Relaxed crystal structures

BaRuO4 (P21/c), relaxed in r2SCAN:
{"group": "P2_1/c", "cell": {"a": 7.259, "b": 7.825, "c": 9.084, "beta": 126.69}, "sites": [["Ba", "4e", 0.1707, 0.1571, 0.2771], ["Ru", "4e", 0.3103, 0.6698, 0.1965], ["O", "4e", 0.1079, 0.6602, 0.6124], ["O", "4e", 0.1976, 0.5028, 0.251], ["O", "4e", 0.3222, 0.621, 0.0111], ["O", "4e", 0.4034, 0.2264, 0.1272]]}

Ba3Mn2RuO9 (R3m), relaxed in r2SCAN:
{"group": "R3m", "cell": {"a": 5.706, "c": 21.226}, "sites": [["Ba", "3a", 0, 0, 0], ["Ba", "3a", 0, 0, 0.2162], ["Ba", "3a", 0, 0, 0.4362], ["Mn", "3a", 0, 0, 0.7199], ["Mn", "3a", 0, 0, 0.8361], ["Ru", "3a", 0, 0, 0.6011], ["O", "9b", 0.1465, 0.8535, 0.7768], ["O", "9b", 0.1707, 0.8293, 0.5501], ["O", "9b", 0.1828, 0.8172, 0.3299]]}

Ba3Mn2RuO9 (R-3m), relaxed in r2SCAN:
{"group": "R-3m", "cell": {"a": 5.678, "c": 21.421}, "sites": [["Ba", "3a", 0, 0, 0], ["Ba", "6c", 0, 0, 0.222], ["Ru", "3b", 0, 0, 0.5], ["Mn", "6c", 0, 0, 0.3802], ["O", "9e", 0.5, 0, 0], ["O", "18h", 0.1829, 0.8171, 0.1053]]}

Ba3Bi2RuO9 (P-1), relaxed in r2SCAN:
{"group": "P-1", "cell": {"a": 6.026, "b": 8.602, "c": 10.51, "alpha": 65.68, "beta": 72.88, "gamma": 89.48}, "sites": [["Ba", "2i", 0.1787, 0.4173, 0.6565], ["Ba", "2i", 0.1741, 0.9297, 0.6578], ["Ba", "2i", 0.5003, 0.7616, 0.0049], ["Bi", "1a", 0, 0, 0], ["Bi", "1c", 0, 0.5, 0], ["Bi", "2i", 0.3282, 0.3303, 0.33], ["Ru", "2i", 0.3315, 0.8344, 0.3331], ["O", "2i", 0.0079, 0.7533, 0.4647], ["O", "2i", -0.0298, 0.7296, 0.0241], ["O", "2i", 0.088, 0.3913, 0.1974], ["O", "2i", 0.212, 0.9284, 0.1623], ["O", "2i", 0.3534, 0.6139, 0.3196], ["O", "2i", 0.3469, 0.0761, 0.8065], ["O", "2i", 0.3076, 0.0579, 0.3511], ["O", "2i", 0.3571, 0.5844, 0.8732], ["O", "2i", 0.4543, 0.7465, 0.4989]]}

Ba3Bi2RuO9 (P-3c1), relaxed in r2SCAN:
{"group": "P-3c1", "cell": {"a": 6.08, "c": 14.704}, "sites": [["Ba", "2a", 0, 0, 0.25], ["Ba", "4d", "1/3", "2/3", 0.4195], ["Ru", "2b", 0, 0, 0], ["Bi", "4d", "1/3", "2/3", 0.1638], ["O", "6f", 0.5435, 0, 0.25], ["O", "12g", 0.1011, 0.303, 0.0763]]}

Ba8V7O22 (R-3m), relaxed in r2SCAN:
{"group": "R-3m", "cell": {"a": 5.783, "c": 57.332}, "sites": [["Ba", "6c", 0, 0, 0.1052], ["Ba", "6c", 0, 0, 0.1811], ["Ba", "6c", 0, 0, 0.3184], ["Ba", "6c", 0, 0, 0.3884], ["V", "3a", 0, 0, 0], ["V", "6c", 0, 0, 0.044], ["V", "6c", 0, 0, 0.2566], ["V", "6c", 0, 0, 0.4654], ["O", "6c", 0, 0, 0.227], ["O", "6c", 0, 0, 0.436], ["O", "18h", 0.1525, 0.8475, 0.0216], ["O", "18h", 0.1615, 0.8385, 0.5245], ["O", "18h", 0.1638, 0.8362, 0.7321]]}

Ba2U2O7 (Imma), relaxed in r2SCAN:
{"group": "Imma", "cell": {"a": 8.181, "b": 11.33, "c": 8.216}, "sites": [["Ba", "4a", 0, 0, 0], ["Ba", "4c", 0.25, 0.25, 0.25], ["U", "4b", 0, 0, 0.5], ["U", "4d", 0.25, 0.25, 0.75], ["O", "4e", 0, 0.25, 0.8392], ["O", "8h", 0, 0.0933, 0.2846], ["O", "16j", 0.2045, 0.1191, 0.5671]]}

BaMnO3 (R-3m), relaxed in r2SCAN:
{"group": "R-3m", "cell": {"a": 5.665, "c": 20.861}, "sites": [["Ba", "3a", 0, 0, 0], ["Ba", "6c", 0, 0, 0.2188], ["Mn", "3b", 0, 0, 0.5], ["Mn", "6c", 0, 0, 0.3813], ["O", "9e", 0.5, 0, 0], ["O", "18h", 0.1864, 0.8136, 0.1082]]}
